Relaxed structures from a DFT study of Al on Si's site next to B on Si's site in SiC (F-43m); 3C polytype

They can include metastable forms, forms that only their symmetry keeps from distorting, and reference structures, such as a clean host or a free molecule. Many lattices were held, and may come from another functional. Learned potentials proposed many of the starting structures, and made any amorphous part.

A supercell with the defect (1 Al, 1 B, 45 C and 43 Si atoms), relaxed in HSE06:
90
Lattice="6.535 6.535 -4.3567 -6.535 4.3567 -6.535 -6.535 4.3567 6.535" pbc="T T T"
C -1.077 9.798 -9.822
Si -2.167 10.892 -8.719
C -1.111 7.604 -7.623
C -3.268 9.799 -7.629
C 1.085 9.792 -7.621
Si -4.354 6.493 -6.549
Si -2.188 8.704 -6.541
Si 2.178 8.711 -6.536
Si -4.361 10.882 -6.524
Si -0.014 10.896 -6.548
C -3.272 7.606 -5.457
C -1.1 9.8 -5.455
C -5.35 14.227 -5.499
C -5.439 5.447 -5.443
C -1.096 5.457 -5.436
C 1.088 7.621 -5.448
C -5.457 9.788 -5.445
C -3.33 11.934 -5.399
Si -4.36 4.35 -4.353
Si 0.003 4.362 -4.358
Si -6.54 6.526 -4.353
Si -2.181 6.537 -4.353
Si -4.361 8.701 -4.36
Si -0.011 8.708 -4.375
Si -6.531 10.894 -4.354
Si -2.202 10.88 -4.366
Si 2.178 6.546 -4.345
Si -4.355 13.065 -4.349
C -1.078 3.259 -3.273
C -7.601 5.417 -3.32
C -3.265 5.44 -3.264
C 1.091 5.446 -3.265
C -5.448 7.622 -3.265
C -1.089 7.625 -3.266
C -7.619 9.807 -3.265
C -3.267 9.789 -3.262
C 1.075 9.802 -3.295
C -5.456 11.987 -3.259
C 3.258 7.647 -3.243
Si -2.177 4.356 -2.169
Si 2.178 4.355 -2.175
Si -4.358 6.537 -2.177
Si 0.002 6.536 -2.178
Si -6.527 8.721 -2.166
Si -2.178 8.712 -2.175
Si -8.739 10.849 -2.175
Si -4.352 10.896 -2.182
Si -0.019 10.854 -2.211
Si -6.549 13.06 -2.175
Si -0.001 2.179 -2.133
Al -8.721 6.538 -2.143
Si 2.145 8.743 -2.149
B -10.699 8.52 -1.952
C -1.085 1.087 -1.075
C -3.266 3.265 -1.088
C 1.089 3.261 -1.077
C -5.452 5.449 -1.094
C -1.084 5.443 -1.09
C -3.263 7.629 -1.088
C 1.087 7.619 -1.086
C -9.869 9.712 -1.145
C -5.433 9.818 -1.09
C -1.082 9.804 -1.086
C -3.259 11.981 -1.087
C -7.58 7.689 -1.043
Si -2.186 2.182 0.018
Si -4.359 4.366 -0.012
Si -0.013 4.351 0.02
Si -6.534 6.55 -0.008
Si -2.157 6.553 -0.012
Si -13.028 8.711 -0.011
Si -8.71 8.708 0.006
Si -4.346 8.73 -0.003
Si 0.047 8.744 0.003
Si -6.538 10.89 -0.002
Si -2.172 10.896 0.005
C -1.119 3.271 1.117
C -7.631 5.453 1.075
C -3.259 5.468 1.063
C -9.798 7.62 1.099
C -5.441 7.635 1.088
C -1.066 7.642 1.083
C -3.261 9.811 1.099
Si -2.209 4.392 2.209
Si -8.713 6.531 2.18
Si -4.311 6.557 2.151
Si -2.163 8.715 2.177
C -5.533 5.537 3.136
C -3.493 3.494 3.287
C -3.261 7.622 3.271

A supercell with the defect (1 Al, 1 B, 45 C and 43 Si atoms), relaxed in PBEsol:
90
Lattice="6.535 6.535 -4.3567 -6.535 4.3567 -6.535 -6.535 4.3567 6.535" pbc="T T T"
C -1.077 9.795 -9.825
Si -0.015 8.704 -8.711
Si -2.168 10.887 -8.723
C -1.109 7.606 -7.623
C -3.266 9.8 -7.629
C 1.083 9.794 -7.623
Si -4.352 6.5 -6.554
Si -0.004 6.533 -6.536
Si -2.188 8.706 -6.539
Si 2.177 8.712 -6.535
Si -4.362 10.883 -6.525
Si -0.014 10.897 -6.543
C -3.272 7.609 -5.456
C -1.099 9.803 -5.453
C -5.357 14.238 -5.516
C -5.438 5.447 -5.449
C -1.1 5.457 -5.439
C 1.087 7.623 -5.448
C -5.457 9.79 -5.446
C -3.326 11.941 -5.405
Si -4.36 4.353 -4.354
Si -0.001 4.356 -4.356
Si -6.537 6.53 -4.359
Si -2.182 6.538 -4.351
Si -4.361 8.705 -4.359
Si -0.011 8.709 -4.367
Si -6.532 10.897 -4.354
Si -2.196 10.887 -4.356
Si -4.36 13.079 -4.361
Si 2.176 6.543 -4.347
C -1.072 3.252 -3.266
C -7.6 5.417 -3.327
C -3.265 5.439 -3.264
C 1.089 5.447 -3.266
C -5.448 7.623 -3.266
C -1.091 7.627 -3.264
C 3.26 7.641 -3.25
C -7.619 9.809 -3.267
C -3.268 9.792 -3.264
C 1.078 9.806 -3.289
C -5.455 11.993 -3.264
Si -2.172 4.35 -2.17
Si 2.175 4.354 -2.176
Al -8.729 6.546 -2.155
Si -4.358 6.537 -2.175
Si -0.001 6.537 -2.176
Si -6.528 8.724 -2.167
Si -2.179 8.717 -2.172
Si 2.158 8.734 -2.151
Si -8.743 10.856 -2.176
Si -4.353 10.9 -2.181
Si 0.014 10.875 -2.17
C -9.881 9.724 -1.161
C -1.086 1.087 -1.078
C -3.267 3.265 -1.088
C 1.087 3.266 -1.079
C -1.086 5.444 -1.091
C -5.454 5.45 -1.093
C -3.267 7.629 -1.088
C 1.088 7.619 -1.087
C -5.433 9.817 -1.089
C -1.085 9.803 -1.087
C -3.261 11.983 -1.089
C -7.586 7.692 -1.047
Si -2.183 2.18 0.012
Si -4.357 4.364 -0.007
Si -0.012 4.352 0.015
Si -6.537 6.545 0.001
Si -2.162 6.552 -0.008
Si -13.033 8.709 -0.016
Si -8.726 8.716 -0.005
Si -4.352 8.721 0.004
Si 0.041 8.747 0.004
Si -2.173 10.895 0.006
C -1.115 3.27 1.11
C -7.621 5.447 1.088
C -3.264 5.469 1.067
C -9.8 7.623 1.094
C -5.44 7.624 1.1
C -1.068 7.641 1.081
C -3.264 9.809 1.096
Si -2.205 4.385 2.203
Si -8.709 6.531 2.181
Si -4.336 6.526 2.19
Si -2.169 8.712 2.177
C -3.473 3.477 3.273
C -5.427 5.431 3.258
C -3.262 7.626 3.27
Si -6.51 6.509 4.387
B -4.256 4.253 4.493

A supercell with the defect (1 Al, 1 B, 45 C and 43 Si atoms), relaxed in RPBE:
90
Lattice="6.535 6.535 -4.3567 -6.535 4.3567 -6.535 -6.535 4.3567 6.535" pbc="T T T"
C -1.077 9.796 -9.825
Si -0.015 8.705 -8.711
Si -2.168 10.888 -8.723
C -1.109 7.606 -7.623
C -3.266 9.8 -7.629
C 1.083 9.794 -7.623
Si -4.353 6.499 -6.554
Si -0.004 6.533 -6.536
Si -2.188 8.706 -6.54
Si 2.177 8.712 -6.535
Si -4.361 10.883 -6.525
Si -0.014 10.898 -6.544
C -3.272 7.609 -5.456
C -1.099 9.802 -5.453
C -5.357 14.236 -5.513
C -5.438 5.448 -5.448
C -1.099 5.457 -5.439
C 1.087 7.623 -5.448
C -5.457 9.79 -5.446
C -3.326 11.94 -5.405
Si -4.361 4.353 -4.354
Si 0 4.357 -4.356
Si -6.537 6.529 -4.357
Si -2.182 6.538 -4.351
Si -4.361 8.704 -4.359
Si -0.011 8.709 -4.368
Si -6.532 10.896 -4.354
Si -2.197 10.886 -4.358
Si -4.359 13.076 -4.36
Si 2.177 6.544 -4.347
C -1.074 3.254 -3.267
C -7.601 5.417 -3.326
C -3.265 5.439 -3.264
C 1.089 5.447 -3.266
C -5.448 7.622 -3.266
C -1.091 7.627 -3.264
C -7.619 9.809 -3.267
C -3.268 9.792 -3.264
C 1.078 9.805 -3.289
C -5.455 11.992 -3.263
C 3.26 7.641 -3.249
Si -2.173 4.352 -2.17
Si 2.176 4.354 -2.176
Al -8.728 6.545 -2.154
Si -4.358 6.537 -2.175
Si -0.001 6.537 -2.177
Si -6.528 8.723 -2.167
Si -2.179 8.716 -2.173
Si 2.157 8.734 -2.15
Si -8.742 10.855 -2.176
Si -4.353 10.899 -2.182
Si 0.009 10.872 -2.176
Si 0.021 2.157 -2.146
C -9.879 9.723 -1.159
C -1.087 1.087 -1.077
C -3.267 3.265 -1.088
C 1.088 3.265 -1.078
C -5.454 5.45 -1.093
C -1.086 5.444 -1.09
C -3.266 7.629 -1.088
C 1.088 7.619 -1.087
C -5.433 9.817 -1.089
C -1.085 9.803 -1.087
C -3.261 11.983 -1.088
C -7.586 7.691 -1.047
Si -2.184 2.18 0.013
Si -4.357 4.364 -0.007
Si -0.013 4.352 0.016
Si -6.537 6.546 -0.001
Si -2.162 6.552 -0.008
Si -13.033 8.71 -0.016
Si -8.723 8.714 -0.003
Si -4.351 8.723 0.003
Si 0.041 8.746 0.004
Si -2.173 10.895 0.006
C -1.115 3.27 1.111
C -7.623 5.447 1.085
C -3.263 5.468 1.067
C -9.8 7.622 1.095
C -5.441 7.626 1.098
C -1.068 7.641 1.081
C -3.263 9.81 1.097
Si -2.204 4.385 2.204
Si -8.71 6.531 2.181
Si -4.333 6.53 2.185
Si -2.169 8.713 2.177
C -5.446 5.449 3.239
C -3.472 3.476 3.276
C -3.262 7.625 3.27
B -4.238 4.236 4.509

A supercell with the defect (1 Al, 1 B, 45 C and 43 Si atoms), relaxed in r2SCAN:
90
Lattice="6.535 6.535 -4.3567 -6.535 4.3567 -6.535 -6.535 4.3567 6.535" pbc="T T T"
C -1.075 9.797 -9.823
Si -2.166 10.891 -8.72
C -1.109 7.605 -7.623
C -3.267 9.799 -7.629
C 1.087 9.792 -7.623
Si -4.355 6.493 -6.553
Si -2.188 8.705 -6.541
Si 2.178 8.712 -6.535
Si -4.361 10.882 -6.526
Si -0.013 10.896 -6.548
C -3.272 7.607 -5.458
C -1.099 9.8 -5.455
C -5.352 14.229 -5.505
C -5.438 5.447 -5.445
C -1.097 5.458 -5.439
C 1.088 7.623 -5.447
C -5.457 9.788 -5.446
C -3.325 11.936 -5.404
Si -4.358 4.351 -4.354
Si 0.001 4.361 -4.358
Si -6.54 6.526 -4.354
Si -2.181 6.539 -4.353
Si -4.362 8.701 -4.359
Si -0.01 8.71 -4.37
Si -6.531 10.894 -4.355
Si -2.201 10.881 -4.365
Si -4.354 13.066 -4.356
Si 2.177 6.547 -4.344
C -1.083 3.264 -3.273
C -7.6 5.416 -3.321
C -3.266 5.442 -3.265
C 1.089 5.447 -3.265
C -5.448 7.621 -3.265
C -1.089 7.626 -3.265
C -7.619 9.808 -3.265
C -3.267 9.789 -3.263
C 1.076 9.805 -3.288
C -5.454 11.988 -3.262
C 3.259 7.645 -3.245
Si -2.179 4.357 -2.168
Si 2.177 4.354 -2.176
Al -8.724 6.541 -2.152
Si -4.358 6.537 -2.174
Si 0.001 6.537 -2.177
Si -6.528 8.72 -2.164
Si -2.178 8.713 -2.173
Si -8.739 10.852 -2.176
Si -4.352 10.897 -2.183
Si -0.011 10.864 -2.195
Si -6.547 13.06 -2.176
Si 0.002 2.174 -2.14
Si 2.153 8.741 -2.147
B -10.713 8.534 -1.977
C -9.871 9.715 -1.151
C -1.087 1.089 -1.076
C -3.268 3.266 -1.086
C 1.087 3.263 -1.078
C -5.452 5.448 -1.092
C -1.086 5.444 -1.09
C -3.264 7.629 -1.086
C 1.088 7.62 -1.087
C -5.433 9.818 -1.09
C -1.084 9.804 -1.085
C -3.26 11.981 -1.087
C -7.583 7.685 -1.047
Si -2.186 2.183 0.019
Si -4.359 4.365 -0.007
Si -0.014 4.352 0.018
Si -6.536 6.548 -0.006
Si -2.161 6.551 -0.008
Si -13.029 8.713 -0.013
Si -8.713 8.707 0.001
Si -4.347 8.728 0
Si 0.044 8.745 0.002
Si -6.537 10.891 -0.002
Si -2.173 10.896 0.007
C -1.117 3.272 1.115
C -7.631 5.452 1.077
C -3.262 5.467 1.069
C -9.799 7.62 1.096
C -5.443 7.635 1.089
C -1.067 7.642 1.083
C -3.262 9.811 1.099
Si -2.207 4.388 2.21
Si -8.714 6.53 2.18
Si -4.323 6.549 2.166
Si -2.165 8.715 2.178
C -5.521 5.524 3.165
C -3.464 3.466 3.29
C -3.261 7.623 3.271
